Relaxed structures: Pm-3m HoHg(111) on P63mc BeO(10-10)

1 cell of HoHg(111) on 2 of BeO(10-10), with [1-10] along [1-21-3]; the film is strained by +3.9% and −2.6% in the plane and −0.2% along its normal. The learned potential PET-MAD placed the film on the substrate, for up to three pairs of terminations. DFT then relaxed up to 6 Å on each side of the interface, with the rest of the substrate held and the rest of the film rigid, and the same atoms of each slab alone.

The interface (28 Be, 6 Hg, 6 Ho and 28 O atoms), relaxed in r2SCAN+rVV10:
68
Lattice="2.6887 4.3662 0 -2.6887 4.3662 0 0 0 40.96" pbc="T T F"
O -0.001 2.743 6.502
O -0.001 7.109 6.502
Be -0.002 4.226 6.725
Be -0.002 8.592 6.725
Be -1.345 2.197 7.136
Be 1.344 2.197 7.136
O -1.346 4.905 7.202
O 1.342 4.905 7.202
O -1.345 2.722 8.794
O 1.343 2.722 8.794
Be -1.344 4.351 8.825
Be 1.344 4.351 8.825
Be -0.001 2.193 9.546
Be 0 6.559 9.546
O 0 0.537 9.553
O 0 4.903 9.553
Be 0 0 11.107
O 0 2.716 11.107
Be 0 4.366 11.107
O 0 7.082 11.107
Be -1.344 2.183 11.883
Be 1.344 2.183 11.883
O -1.344 4.899 11.883
O 1.344 4.899 11.883
O -1.344 2.716 13.436
O 1.344 2.716 13.436
Be -1.344 4.366 13.436
Be 1.344 4.366 13.436
O 0 0.533 14.212
Be 0 2.183 14.212
O 0 4.899 14.212
Be 0 6.549 14.212
Be 0 0 15.764
O 0 2.716 15.764
Be 0 4.366 15.764
O 0 7.082 15.764
Be -1.344 2.183 16.541
Be 1.344 2.183 16.541
O -1.344 4.899 16.541
O 1.344 4.899 16.541
O -1.349 2.716 18.102
O 1.349 2.716 18.102
Be -1.334 4.368 18.09
Be 1.334 4.368 18.09
O 0 0.536 18.82
Be 0 2.19 18.865
O 0 4.9 18.875
Be 0 6.531 18.881
Be 0 0.007 20.331
O 0 2.724 20.424
Be 0 4.367 20.499
O 0 7.083 20.497
O -1.392 4.909 21.141
O 1.392 4.909 21.141
Be -1.376 6.493 21.193
Be 1.375 6.493 21.192
Ho 0 0.063 23.004
Hg 0 2.911 23.764
Ho -0.001 5.967 24.945
Hg -0.001 0.235 26.09
Ho -0.001 3.106 27.045
Hg -0.001 6.036 28.09
Ho -0.001 0.214 29.145
Hg -0.005 3.152 30.213
Ho -0.001 6.083 31.271
Hg 0.005 0.294 32.429
Ho 0.01 3.222 33.397
Hg 0.009 6.219 34.278

The strained slab of Pm-3m HoHg(111) alone (6 Hg and 6 Ho atoms), relaxed in r2SCAN+rVV10:
12
Lattice="2.6887 4.3662 0 -2.6887 4.3662 0 0 0 25.6" pbc="T T F"
Ho -0.002 0.157 7.292
Hg -0.002 3.125 7.949
Ho -0.005 5.982 9.183
Hg -0.007 0.185 10.3
Ho -0.005 3.131 11.295
Hg -0.004 6.1 12.337
Ho -0.004 0.278 13.392
Hg -0.008 3.216 14.46
Ho -0.004 6.147 15.518
Hg 0.002 0.358 16.676
Ho 0.007 3.286 17.643
Hg 0.006 6.283 18.525

The interface (28 Be, 6 Hg, 6 Ho and 28 O atoms), relaxed in r2SCAN+rVV10:
68
Lattice="2.6887 4.3662 0 -2.6887 4.3662 0 0 0 40.96" pbc="T T F"
O -0.001 2.743 6.501
O -0.001 7.109 6.501
Be -0.002 4.226 6.724
Be -0.002 8.592 6.724
Be -1.345 2.197 7.136
Be 1.344 2.197 7.136
O -1.346 4.905 7.201
O 1.342 4.905 7.201
O -1.345 2.722 8.794
O 1.343 2.722 8.794
Be -1.344 4.351 8.825
Be 1.344 4.351 8.825
Be -0.001 2.193 9.546
Be 0 6.559 9.546
O 0 0.537 9.552
O 0 4.903 9.552
Be 0 0 11.107
O 0 2.716 11.107
Be 0 4.366 11.107
O 0 7.082 11.107
Be -1.344 2.183 11.883
Be 1.344 2.183 11.883
O -1.344 4.899 11.883
O 1.344 4.899 11.883
O -1.344 2.716 13.435
O 1.344 2.716 13.435
Be -1.344 4.366 13.435
Be 1.344 4.366 13.435
O 0 0.533 14.211
Be 0 2.183 14.211
O 0 4.899 14.211
Be 0 6.549 14.211
Be 0 0 15.764
O 0 2.716 15.764
Be 0 4.366 15.764
O 0 7.082 15.764
Be -1.344 2.183 16.54
Be 1.344 2.183 16.54
O -1.344 4.899 16.54
O 1.344 4.899 16.54
O -1.34 2.715 18.095
O 1.339 2.715 18.095
Be -1.351 4.367 18.093
Be 1.351 4.367 18.093
O 0 4.894 18.845
Be 0 6.547 18.843
O 0 0.539 18.881
Be 0 2.171 18.871
Be 0 4.363 20.386
O 0 7.097 20.379
Be 0 0.015 20.487
O 0 2.705 20.486
O -1.298 4.91 21.185
O 1.297 4.91 21.185
Be -1.308 6.489 21.151
Be 1.308 6.489 21.152
Ho -0.001 4.565 23.219
Hg 0 7.501 23.274
Hg -0.003 1.617 24.778
Ho -0.011 7.556 26.072
Hg -0.011 4.631 26.971
Ho -0.011 1.688 28.049
Hg -0.011 7.509 29.104
Ho -0.006 4.556 30.169
Hg -0.007 1.614 31.292
Ho -0.007 7.398 32.376
Hg -0.005 4.476 33.659
Ho -0.004 1.526 34.369

The strained slab of Pm-3m HoHg(111) alone (6 Hg and 6 Ho atoms), relaxed in r2SCAN+rVV10:
12
Lattice="2.6887 4.3662 0 -2.6887 4.3662 0 0 0 25.6" pbc="T T F"
Hg -0.014 7.606 7.214
Ho -0.014 4.623 8.06
Hg -0.015 1.688 8.941
Ho -0.017 7.492 10.12
Hg -0.02 4.538 11.186
Ho -0.019 1.616 12.2
Hg -0.019 7.438 13.255
Ho -0.014 4.485 14.32
Hg -0.015 1.542 15.443
Ho -0.015 7.327 16.526
Hg -0.012 4.405 17.809
Ho -0.012 1.454 18.519
